Relaxed structures from a DFT study of interstitial Ni at the As core of the 90° Shockley partial in GaAs (F-43m)

They can include metastable forms and reference structures, such as a clean host or a free molecule. Learned potentials proposed many of the starting structures, and made any amorphous part.

The defect in the dipole's cell (As288Ga288Ni, charge -3, net moment 1 μB), relaxed in r2SCAN:
577
Lattice="19.6274 -19.6999 0.0151 21.968 19.6999 -0.0305 0 0 16.0337" pbc="T T T"
As 20.454 -16.826 0.029
Ga 22.738 -15.998 0.025
As 15.701 -13.513 0.013
As 22.633 -13.542 0.017
Ga 18.017 -12.699 0.018
Ga 24.912 -12.682 0.006
As 10.975 -10.264 0.022
As 17.971 -10.241 0.014
As 24.872 -10.244 0.003
Ga 20.288 -9.43 0.011
As 20.306 -6.975 0.011
Ga 22.621 -6.154 0.004
Ga 29.474 -6.226 0.004
Ga 8.587 -6.122 0.022
Ga 15.687 -6.138 0.006
As 8.494 -3.664 0.025
As 15.81 -3.681 0.001
As 22.72 -3.702 0.007
As 36.172 -3.719 0.015
Ga 3.807 -2.878 0.029
Ga 18.169 -2.864 0.006
As 18.513 -0.42 0.005
As 38.181 -0.42 0
As 28.194 2.774 -0.001
As 21.156 2.872 -0.001
As 14.37 3.006 -0.006
Ga 23.506 3.686 -0.009
Ga 16.651 3.765 0.001
As 30.625 6.008 0.023
As 23.599 6.149 -0.002
As 16.715 6.203 -0.001
Ga 25.94 6.945 -0.001
Ga 32.928 6.938 -0.02
Ga 19.012 7.006 -0.001
As 25.954 9.414 -0.002
As 19.018 9.457 0.001
Ga 14.425 10.238 0.004
Ga 28.284 10.228 -0.001
Ga 21.321 10.266 -0.002
As 14.381 12.674 0.021
As 21.271 12.722 -0.002
As 28.246 12.701 -0.006
Ga 16.652 13.53 0
Ga 23.579 13.533 -0.003
As 23.469 15.989 -0.004
Ga 18.814 16.818 -0.004
Ga 31.767 -3.071 0.076
As 3.475 -0.422 0.104
Ga 1.143 0.414 0.062
Ga 7.913 0.396 0.067
Ga 30.659 3.471 0.066
Ga 13.883 0.626 0.274
As 32.197 -0.692 0.375
Ga 11.643 0.615 1.31
As 34.361 -0.489 1.644
Ga 12.166 -6.052 1.949
As 12.228 -3.568 1.859
As 28.593 -0.517 1.909
As 10.98 2.937 1.901
Ga 34.356 3.688 1.939
Ga 8.712 7.013 1.948
As 17 -16.814 2.006
Ga 19.301 -15.985 2.03
As 19.178 -13.531 2.022
As 26.055 -13.509 1.994
Ga 14.5 -12.731 2.024
Ga 21.482 -12.716 2.018
As 14.468 -10.252 2.016
As 21.434 -10.263 2.013
As 28.305 -10.261 1.988
Ga 30.615 -9.504 1.995
Ga 9.812 -9.4 2.029
Ga 16.8 -9.427 2.021
Ga 23.735 -9.437 2.01
As 30.59 -7.088 1.995
As 16.825 -6.96 2.025
As 23.746 -6.991 2.007
As 9.82 -6.904 2.02
Ga 26.051 -6.185 1.998
Ga 19.161 -6.15 2.018
As 5.024 -3.686 2.037
As 19.274 -3.691 2.025
As 26.115 -3.74 1.992
Ga 28.423 -2.965 1.992
Ga 21.61 -2.861 2.011
Ga 34.989 -2.896 2.009
Ga 14.669 -2.805 1.985
As 21.895 -0.411 2.02
Ga 17.49 0.419 2.037
Ga 24.236 0.42 1.989
Ga 39.267 0.43 1.996
As 4.255 2.867 2.012
As 17.727 2.878 2.006
As 24.642 2.861 2.004
Ga 27.04 3.634 2
Ga 20.038 3.703 2.01
Ga 6.505 3.753 1.969
Ga 13.223 3.827 1.971
As 27.102 6.113 2.007
As 34.117 6.124 1.998
As 13.279 6.244 1.998
As 20.137 6.163 2.005
Ga 29.457 6.9 2.017
Ga 15.58 7.005 2.004
Ga 22.455 6.977 2.006
As 15.575 9.442 2.008
As 22.476 9.439 2.004
As 29.469 9.4 2.006
Ga 17.863 10.27 2.005
Ga 24.796 10.251 2.005
As 17.809 12.72 2.004
As 24.759 12.717 2.003
Ga 20.1 13.537 2.001
Ga 27.079 13.548 2.005
As 19.983 15.991 1.997
Ga 22.269 16.814 1.995
As 21.96 19.273 2.006
Ga 32.87 -6.278 2.071
As 32.787 -3.859 2.131
Ga 7.34 -2.798 2.073
As 15.201 -0.395 2.064
Ga 4.667 0.418 2.086
As 31.811 2.559 2.134
As 7.045 -0.342 2.216
Ga 30.877 0.257 2.212
Ni 34.06 1.505 2.728
As 11.752 -0.36 3.638
Ga 11.181 -2.748 3.919
Ga 27.624 0.343 3.94
Ga 9.869 3.803 3.932
As 9.856 6.232 3.944
As 20.456 -16.826 4.03
Ga 22.744 -15.998 4.03
As 15.689 -13.543 4.029
As 22.627 -13.548 4.021
Ga 18.007 -12.715 4.026
Ga 24.916 -12.724 4.012
As 10.977 -10.265 4.028
As 17.969 -10.256 4.021
As 24.862 -10.281 4.011
Ga 27.157 -9.48 3.998
Ga 13.298 -9.388 4.012
Ga 20.287 -9.439 4.017
As 27.139 -7.054 4.002
As 20.31 -6.983 4.015
As 13.311 -6.898 3.989
Ga 29.45 -6.338 3.998
Ga 22.623 -6.155 4.01
Ga 15.665 -6.106 4.028
Ga 8.666 -6.009 4.032
As 29.42 -3.937 3.985
As 22.727 -3.703 4.009
As 36.168 -3.692 4.015
As 15.756 -3.639 4.038
As 8.693 -3.5 4.038
Ga 3.778 -2.888 4.028
Ga 25.045 -2.885 3.999
Ga 18.137 -2.845 4.028
As 3.448 -0.429 4.03
As 25.3 -0.433 4.004
As 38.1 -0.404 3.966
Ga 1.128 0.415 4.016
As 28.175 2.779 4.022
As 14.294 2.877 3.961
As 21.164 2.874 4.017
As 7.587 2.995 3.997
Ga 16.591 3.694 4.004
Ga 23.513 3.691 4.016
Ga 37.809 3.692 3.985
As 30.612 6.037 4.037
As 16.688 6.151 4.006
As 23.61 6.157 4.011
Ga 32.93 6.937 4.029
Ga 12.147 7.022 4.001
Ga 18.988 6.978 4.009
Ga 25.953 6.958 4.014
As 12.132 9.442 4.001
As 19.005 9.435 4.007
As 25.977 9.435 4.009
Ga 14.434 10.224 4.021
Ga 21.309 10.254 4.007
Ga 28.311 10.269 4.009
As 14.397 12.651 4.046
As 21.261 12.712 4.004
As 28.307 12.762 4.003
Ga 16.651 13.545 4.002
Ga 23.566 13.525 4.003
As 23.448 15.981 3.998
Ga 18.81 16.833 3.993
Ga 31.634 -3.042 4.145
As 18.485 -0.401 4.093
Ga 14.05 0.403 4.052
Ga 20.828 0.424 4.054
Ga 35.758 0.467 4.052
As 35.442 2.947 4.097
Ga 30.627 3.524 4.067
Ga 8.081 0.607 4.302
As 31.121 -0.648 4.529
Ga 10.316 0.603 5.339
As 28.864 -0.654 5.776
As 10.954 2.925 5.913
As 16.998 -16.814 6.036
Ga 19.299 -15.994 6.036
As 19.176 -13.537 6.031
As 26.051 -13.51 6.03
Ga 14.515 -12.693 6.032
Ga 21.48 -12.721 6.027
As 21.43 -10.267 6.023
As 28.307 -10.266 6.001
As 14.486 -10.225 6.013
Ga 30.611 -9.483 6.019
Ga 9.813 -9.398 6.034
Ga 16.814 -9.416 6.023
Ga 23.731 -9.443 6.013
As 30.585 -7.067 6.024
As 16.843 -6.958 6.016
As 23.739 -6.997 6.015
As 9.819 -6.905 6.033
Ga 26.045 -6.202 6.01
Ga 12.163 -6.05 6.013
Ga 19.175 -6.147 6.02
As 26.095 -3.761 6.008
As 4.997 -3.712 6.022
As 19.294 -3.693 6.016
As 12.215 -3.563 6.012
Ga 28.407 -3.054 5.988
Ga 21.632 -2.864 6.019
Ga 35.026 -2.911 6.041
Ga 7.299 -2.817 6.021
As 34.745 -0.457 6.036
As 21.961 -0.418 6.034
Ga 24.293 0.413 6.041
Ga 39.264 0.426 5.985
As 4.245 2.871 6.023
As 17.701 2.874 6.018
As 24.653 2.861 6.025
Ga 27.046 3.635 6.032
Ga 13.243 3.724 5.975
Ga 20.025 3.693 6.016
Ga 6.508 3.752 6.025
As 27.105 6.114 6.023
As 13.265 6.172 5.993
As 20.13 6.156 6.013
As 34.154 6.195 6.038
Ga 29.457 6.911 6.041
Ga 8.715 7.002 5.964
Ga 15.563 6.976 6.01
Ga 22.449 6.971 6.013
As 15.572 9.417 6.02
As 22.471 9.433 6.011
As 29.468 9.408 6.019
Ga 24.791 10.242 6.011
Ga 17.857 10.264 6.007
As 17.808 12.719 6.005
As 24.749 12.705 6.005
Ga 20.099 13.543 6.005
Ga 27.065 13.53 6
As 19.983 16.001 5.998
Ga 22.272 16.824 6
As 21.988 19.287 5.995
Ga 32.868 -6.25 6.059
As 32.806 -3.826 6.108
Ga 14.624 -2.774 6.065
As 6.756 -0.406 6.101
Ga 4.478 0.407 6.064
Ga 17.306 0.429 6.088
As 31.932 2.799 6.075
Ga 34.207 3.743 6.082
As 14.914 -0.324 6.208
Ga 32.441 0.376 6.291
As 10.199 -0.387 7.646
Ga 10.803 -2.775 7.921
Ga 9.883 3.777 7.931
As 20.451 -16.828 8.043
Ga 22.736 -16.001 8.038
As 15.701 -13.511 8.037
As 22.629 -13.546 8.032
Ga 18.016 -12.7 8.035
Ga 24.908 -12.689 8.022
As 24.865 -10.253 8.02
As 10.979 -10.232 8.048
As 17.974 -10.239 8.032
Ga 27.166 -9.458 8.005
Ga 13.313 -9.405 8.021
Ga 20.291 -9.428 8.029
As 20.313 -6.971 8.028
As 27.156 -7.03 8.015
As 13.347 -6.933 7.996
Ga 29.457 -6.258 8.025
Ga 22.631 -6.151 8.024
Ga 8.587 -6.121 8.039
Ga 15.694 -6.13 8.024
As 29.471 -3.854 8.02
As 8.494 -3.663 8.041
As 15.817 -3.675 8.018
As 22.741 -3.695 8.023
As 36.191 -3.73 8.034
Ga 3.805 -2.876 8.04
Ga 18.177 -2.859 8.026
Ga 25.066 -2.868 8.021
As 18.524 -0.416 8.028
As 25.497 -0.439 7.972
As 38.196 -0.409 8.003
Ga 27.959 0.303 8.008
Ga 20.854 0.421 8.025
Ga 35.869 0.427 8.004
As 28.257 2.779 8.011
As 7.642 2.878 8.006
As 21.158 2.873 8.022
As 35.472 2.884 8.029
As 14.368 3.007 8.013
Ga 23.508 3.688 8.026
Ga 37.775 3.727 8.008
Ga 16.65 3.765 8.021
As 30.638 6.049 8.045
As 23.6 6.15 8.021
As 9.849 6.209 7.965
As 16.715 6.201 8.019
Ga 25.942 6.943 8.027
Ga 12.145 6.996 7.994
Ga 19.01 7.01 8.015
Ga 32.943 6.981 8.04
As 12.13 9.424 8.003
As 25.956 9.413 8.019
As 19.017 9.459 8.013
Ga 14.426 10.227 8.021
Ga 28.284 10.231 8.024
Ga 21.32 10.27 8.013
As 14.389 12.659 8.039
As 21.271 12.726 8.009
As 28.245 12.704 8.013
Ga 16.658 13.523 8.015
Ga 23.578 13.538 8.01
As 23.467 15.994 8.004
Ga 18.822 16.827 8.006
Ga 31.709 -2.916 8.096
As 3.467 -0.422 8.108
Ga 1.132 0.413 8.057
Ga 7.911 0.396 8.083
Ga 30.686 3.531 8.083
As 31.318 -0.53 8.214
Ga 13.878 0.629 8.293
Ga 11.639 0.617 9.328
As 12.228 -3.564 9.876
As 10.977 2.939 9.919
As 16.997 -16.807 10.037
Ga 19.296 -15.985 10.044
As 19.181 -13.53 10.039
As 26.057 -13.505 10.011
Ga 14.515 -12.691 10.044
Ga 21.483 -12.716 10.034
As 21.435 -10.263 10.031
As 28.309 -10.251 10.007
As 14.487 -10.221 10.033
Ga 30.617 -9.476 10.022
Ga 16.814 -9.407 10.038
Ga 23.735 -9.439 10.029
As 30.591 -7.057 10.029
As 23.745 -6.995 10.028
As 9.819 -6.893 10.041
As 16.838 -6.944 10.042
Ga 26.048 -6.19 10.021
Ga 19.173 -6.138 10.035
Ga 12.167 -6.046 9.967
As 26.116 -3.754 10.024
As 19.292 -3.681 10.04
Ga 28.416 -2.96 10.023
Ga 21.633 -2.853 10.029
Ga 35.044 -2.897 10.038
Ga 14.67 -2.802 10.001
As 21.971 -0.408 10.024
As 34.832 -0.442 10.006
Ga 24.354 0.396 9.992
Ga 39.298 0.435 10.009
As 4.256 2.869 10.025
As 17.726 2.879 10.024
As 24.674 2.851 10.016
Ga 27.078 3.606 10.031
Ga 20.036 3.707 10.027
Ga 34.249 3.688 10.034
Ga 6.507 3.755 9.984
Ga 13.22 3.829 9.989
As 27.115 6.096 10.022
As 13.277 6.246 10.017
As 20.135 6.167 10.021
As 34.168 6.16 10.023
Ga 29.465 6.901 10.047
Ga 8.714 7.021 9.966
Ga 15.579 7.004 10.023
Ga 22.453 6.981 10.024
As 15.577 9.439 10.026
As 22.474 9.443 10.02
As 29.472 9.402 10.028
Ga 17.865 10.265 10.02
Ga 24.795 10.256 10.022
As 17.817 12.712 10.018
As 24.757 12.721 10.019
Ga 20.104 13.539 10.014
Ga 27.077 13.551 10.023
As 19.992 15.991 10.007
Ga 22.275 16.815 10.007
As 21.982 19.275 10.013
Ga 9.812 -9.385 10.055
Ga 32.871 -6.225 10.052
As 32.814 -3.803 10.076
As 5.019 -3.683 10.053
Ga 7.337 -2.797 10.09
As 28.895 -0.59 10.053
As 15.198 -0.393 10.08
Ga 32.489 0.284 10.133
Ga 4.658 0.419 10.098
Ga 17.487 0.421 10.052
As 31.964 2.749 10.074
As 7.039 -0.342 10.231
As 11.749 -0.359 11.655
Ga 11.18 -2.747 11.937
Ga 9.867 3.807 11.95
As 20.462 -16.824 12.042
Ga 22.749 -15.995 12.045
As 15.708 -13.517 12.043
As 22.632 -13.544 12.038
Ga 18.02 -12.702 12.044
Ga 24.92 -12.716 12.03
As 10.981 -10.256 12.049
As 24.871 -10.272 12.029
As 17.978 -10.245 12.038
Ga 27.166 -9.459 12.016
Ga 13.301 -9.38 12.029
Ga 20.293 -9.431 12.036
As 20.317 -6.977 12.034
As 27.157 -7.032 12.025
As 13.314 -6.891 12.007
Ga 29.457 -6.257 12.033
Ga 15.669 -6.101 12.044
Ga 22.63 -6.149 12.031
As 29.456 -3.857 12.034
As 22.741 -3.699 12.029
As 36.208 -3.729 12.031
Ga 3.777 -2.886 12.047
Ga 25.061 -2.874 12.03
Ga 18.142 -2.842 12.039
As 3.45 -0.428 12.049
As 25.4 -0.438 12.02
As 38.232 -0.408 12.024
Ga 1.13 0.416 12.038
Ga 20.847 0.422 12.041
Ga 35.914 0.434 11.971
As 28.224 2.748 12.036
As 14.293 2.877 11.976
As 21.171 2.874 12.025
As 35.486 2.88 12.019
As 7.585 2.997 12.014
Ga 16.589 3.696 12.021
Ga 23.524 3.685 12.021
Ga 37.786 3.724 12.013
As 30.639 6.013 12.046
As 9.856 6.236 11.962
As 16.687 6.153 12.025
As 23.612 6.153 12.021
Ga 32.948 6.947 12.024
Ga 12.146 7.029 12.019
Ga 18.987 6.98 12.026
Ga 25.955 6.955 12.019
As 19.004 9.436 12.026
As 25.977 9.434 12.021
As 12.132 9.451 12.02
Ga 14.431 10.241 12.028
Ga 21.308 10.256 12.024
Ga 28.312 10.267 12.029
As 14.397 12.67 12.032
As 21.26 12.713 12.022
As 28.305 12.762 12.022
Ga 16.667 13.527 12.022
Ga 23.565 13.527 12.02
As 23.446 15.983 12.018
Ga 18.838 16.828 12.015
Ga 8.663 -6.005 12.052
As 15.76 -3.635 12.053
As 8.69 -3.497 12.057
Ga 31.698 -2.95 12.073
As 31.371 -0.554 12.106
As 18.497 -0.399 12.096
Ga 27.793 0.27 12.065
Ga 14.048 0.403 12.067
Ga 30.668 3.478 12.066
Ga 8.076 0.608 12.318
Ga 10.313 0.604 13.355
As 34.825 -0.443 13.93
As 10.953 2.926 13.929
As 17.021 -16.814 14.036
Ga 19.313 -15.988 14.048
As 19.184 -13.531 14.049
As 26.053 -13.505 14.048
Ga 14.51 -12.7 14.039
Ga 21.486 -12.715 14.045
As 21.437 -10.261 14.041
As 28.311 -10.258 14.018
As 14.482 -10.231 14.028
Ga 30.611 -9.467 14.037
Ga 9.812 -9.401 14.049
Ga 16.811 -9.42 14.038
Ga 23.737 -9.433 14.03
As 16.839 -6.96 14.033
As 23.749 -6.988 14.035
As 30.593 -7.048 14.039
Ga 26.054 -6.176 14.027
Ga 12.162 -6.051 14.031
Ga 19.172 -6.149 14.035
As 4.995 -3.711 14.041
As 19.289 -3.695 14.03
As 26.129 -3.741 14.033
As 12.215 -3.563 14.029
Ga 21.625 -2.866 14.028
Ga 28.412 -2.878 14.008
Ga 35.054 -2.896 14.022
Ga 7.297 -2.816 14.04
As 28.963 -0.528 14.033
As 21.945 -0.42 14.03
Ga 24.272 0.412 14
Ga 39.313 0.426 14.039
As 4.245 2.873 14.042
As 17.703 2.873 14.031
As 24.663 2.858 14.027
Ga 27.064 3.642 14.019
Ga 13.243 3.723 13.99
Ga 20.027 3.691 14.024
Ga 34.246 3.674 14.017
Ga 6.508 3.755 14.043
As 27.105 6.118 14.028
As 34.161 6.145 14.023
As 13.266 6.171 14.006
As 20.131 6.155 14.028
Ga 29.464 6.888 14.04
Ga 8.717 7.008 13.982
Ga 15.56 6.985 14.026
Ga 22.451 6.969 14.024
As 15.567 9.429 14.032
As 22.47 9.432 14.025
As 29.472 9.394 14.033
Ga 24.79 10.241 14.023
Ga 17.858 10.261 14.03
As 17.811 12.712 14.031
As 24.747 12.704 14.022
Ga 20.101 13.539 14.028
Ga 27.064 13.531 14.018
As 19.99 15.993 14.027
Ga 22.278 16.82 14.029
As 22.022 19.285 14.039
As 9.818 -6.906 14.052
Ga 32.88 -6.239 14.05
As 32.83 -3.82 14.056
Ga 14.624 -2.775 14.079
As 6.755 -0.404 14.121
Ga 32.457 0.292 14.094
Ga 4.475 0.409 14.087
Ga 17.31 0.428 14.094
As 31.945 2.739 14.098
As 14.917 -0.325 14.219
As 10.201 -0.387 15.662
Ga 10.804 -2.776 15.937
Ga 27.669 0.327 15.871
Ga 35.848 0.387 15.943
Ga 9.883 3.776 15.947
Ga 13.306 -9.421 16.035
Ga 27.174 -9.445 16.021
As 27.172 -7.011 16.029
As 13.341 -6.945 16.013
As 29.475 -3.802 16.016
Ga 25.037 -2.875 16.02
As 25.315 -0.43 16.017
Ga 20.837 0.423 16.024
As 7.641 2.878 16.023
As 35.529 2.863 15.97
Ga 37.814 3.733 15.994
As 9.85 6.208 15.98
Ga 12.147 6.992 16.007
As 12.134 9.418 16.012
